Relaxed structures from a DFT study of a vacancy of C in SiC (F-43m); 3C polytype

They can include metastable forms, forms that only their symmetry keeps from distorting, and reference structures, such as a clean host or a free molecule. Many lattices were held, and may come from another functional. Learned potentials proposed many of the starting structures, and made any amorphous part.

A supercell with the defect (107 C and 108 Si atoms, charge +1, net moment 1 μB), relaxed in HSE06:
215
Lattice="0 13.0701 0 -13.0701 0 0 0 0 13.0701" pbc="T T T"
Si -8.715 0.004 0.001
Si -0.006 0.003 0.001
Si -10.895 2.186 0
Si -6.535 2.179 0
Si -8.713 4.356 0
Si -4.353 4.351 0.001
Si -6.533 6.532 0.001
Si -2.171 6.532 0
Si -8.718 8.709 -0.001
Si -4.353 8.711 0.001
Si -0.001 8.713 0
Si -10.895 10.894 0.002
Si -6.531 10.897 0
Si -2.177 10.891 0
C -12.031 1.139 1.095
C -7.624 1.092 1.089
C -3.217 1.14 1.085
C -9.808 3.268 1.088
C -5.441 3.267 1.09
C -12.031 5.396 1.08
C -7.624 5.443 1.089
C -3.218 5.396 1.095
C -9.817 7.61 1.087
C -5.432 7.61 1.091
C -1.089 7.619 1.088
C -11.983 9.803 1.089
C -7.624 9.803 1.089
C -3.265 9.803 1.089
C -9.817 11.995 1.091
C -5.431 11.995 1.088
C -1.089 11.986 1.09
Si -10.907 0.015 2.188
Si -6.533 0.003 2.176
Si -2.172 0.002 2.179
Si -8.713 2.18 2.177
Si -4.354 2.185 2.179
Si -10.897 4.35 2.176
Si -6.535 4.355 2.178
Si -8.717 6.532 2.176
Si -4.341 6.52 2.188
Si -0.007 6.53 2.175
Si -10.896 8.71 2.176
Si -6.531 8.709 2.178
Si -2.177 8.713 2.177
Si -8.718 10.896 2.178
Si -4.353 10.894 2.177
Si -0.001 10.891 2.178
Si -0.015 2.186 2.283
Si -2.17 4.342 2.282
C -9.807 1.094 3.267
C -5.439 1.091 3.263
C -1.106 1.079 3.297
C -11.976 3.282 3.292
C -7.624 3.267 3.265
C -3.278 3.251 3.296
C -9.811 5.443 3.261
C -5.442 5.441 3.268
C -1.075 5.451 3.292
C -11.984 7.616 3.261
C -7.626 7.622 3.263
C -3.262 7.62 3.267
C -9.805 9.801 3.263
C -5.444 9.804 3.263
C -1.089 9.803 3.265
C -11.986 11.985 3.268
C -7.623 11.983 3.263
C -3.266 11.988 3.262
Si -4.357 -0.001 4.358
Si -10.884 2.173 4.371
Si -6.534 2.179 4.354
Si -2.187 2.169 4.388
Si -13.063 4.364 4.386
Si -8.715 4.356 4.354
Si -4.368 4.362 4.374
Si -10.892 6.535 4.356
Si -6.536 6.536 4.355
Si -2.184 6.543 4.371
Si -8.713 8.714 4.354
Si -4.358 8.714 4.355
Si 0 8.712 4.354
Si -10.89 10.89 4.354
Si -6.536 10.891 4.354
Si -2.178 10.892 4.354
Si -13.065 13.059 4.374
Si -8.713 13.069 4.355
C -7.623 1.089 5.441
C -9.8 3.27 5.449
C -7.626 5.446 5.441
C -9.802 7.625 5.442
C -5.447 7.625 5.442
C -1.087 7.627 5.449
C -11.98 9.801 5.441
C -7.624 9.802 5.442
C -3.268 9.804 5.442
C -9.802 11.98 5.442
C -5.446 11.98 5.443
C -11.98 1.087 5.45
C -3.274 1.082 5.459
C -5.45 3.265 5.451
C -1.09 3.267 5.454
C -3.269 5.447 5.45
C -11.975 5.452 5.457
C -1.092 11.976 5.451
Si -13.068 2.176 6.541
Si -8.709 2.177 6.535
Si -4.363 2.176 6.542
Si -10.886 4.359 6.541
Si -6.54 4.359 6.535
Si -2.181 4.358 6.541
Si -13.068 6.541 6.541
Si -8.712 6.537 6.533
Si -4.362 6.539 6.537
Si -10.889 8.715 6.533
Si -6.536 8.714 6.534
Si -2.18 8.718 6.535
Si -13.068 10.888 6.535
Si -8.712 10.891 6.534
Si -4.359 10.89 6.534
Si -10.888 13.066 6.537
Si -6.536 13.068 6.534
Si -2.18 13.064 6.542
C -9.798 1.087 7.622
C -5.45 1.087 7.627
C -1.089 1.086 7.624
C -11.978 3.268 7.624
C -7.624 3.268 7.624
C -3.271 3.268 7.624
C -9.798 5.448 7.626
C -5.45 5.448 7.621
C -1.089 5.449 7.624
C -11.978 7.629 7.626
C -7.624 7.625 7.624
C -3.27 7.629 7.622
C -9.801 9.803 7.624
C -5.447 9.803 7.624
C -1.089 9.803 7.624
C -11.978 11.976 7.622
C -7.624 11.98 7.624
C -3.27 11.976 7.627
Si -10.885 2.176 8.706
Si -6.539 2.177 8.714
Si -2.18 2.176 8.707
Si -13.068 4.359 8.707
Si -8.708 4.359 8.712
Si -4.363 4.36 8.707
Si -10.887 6.54 8.711
Si -6.536 6.537 8.714
Si -2.181 6.542 8.707
Si -13.068 8.719 8.712
Si -8.712 8.715 8.714
Si -4.359 8.715 8.715
Si -10.889 10.89 8.714
Si -6.536 10.891 8.714
Si -2.18 10.888 8.714
Si -13.067 13.065 8.707
Si -8.712 13.068 8.715
Si -4.361 13.066 8.712
C -11.974 1.083 9.79
C -7.626 1.089 9.807
C -3.268 1.089 9.798
C -9.798 3.266 9.797
C -5.448 3.27 9.799
C -1.088 3.268 9.794
C -11.979 5.448 9.797
C -7.623 5.446 9.806
C -3.274 5.453 9.789
C -9.801 7.626 9.805
C -5.446 7.625 9.805
C -1.091 7.629 9.797
C -11.98 9.804 9.806
C -7.624 9.803 9.805
C -3.268 9.801 9.807
C -9.802 11.98 9.805
C -5.446 11.98 9.806
C -1.087 11.978 9.799
Si -10.891 0 10.89
Si -6.535 -0.001 10.894
Si -13.061 2.171 10.861
Si -8.714 2.179 10.893
Si -4.364 2.174 10.877
Si -10.88 4.363 10.873
Si -6.534 4.357 10.894
Si -2.185 4.366 10.861
Si -13.064 6.547 10.874
Si -8.712 6.537 10.893
Si -4.357 6.536 10.89
Si -10.89 8.715 10.893
Si -6.535 8.714 10.894
Si -2.178 8.712 10.894
Si -8.712 10.892 10.894
Si -4.358 10.892 10.894
Si 0 10.893 10.894
Si -2.183 13.062 10.878
C -9.81 1.092 11.985
C -5.441 1.095 11.981
C -1.072 1.085 11.957
C -11.97 3.253 11.951
C -7.624 3.268 11.982
C -3.272 3.285 11.957
C -9.806 5.441 11.98
C -5.438 5.444 11.986
C -1.104 5.457 11.95
C -11.985 7.621 11.98
C -7.623 7.623 11.985
C -3.265 7.617 11.985
C -9.804 9.804 11.985
C -5.443 9.802 11.985
C -1.089 9.803 11.982
C -11.983 11.988 11.986
C -7.625 11.983 11.985
C -3.262 11.986 11.981
Si -2.162 2.194 12.971
Si -0.011 4.346 12.96
Si -4.341 0.017 13.061
Si -10.907 6.52 13.059
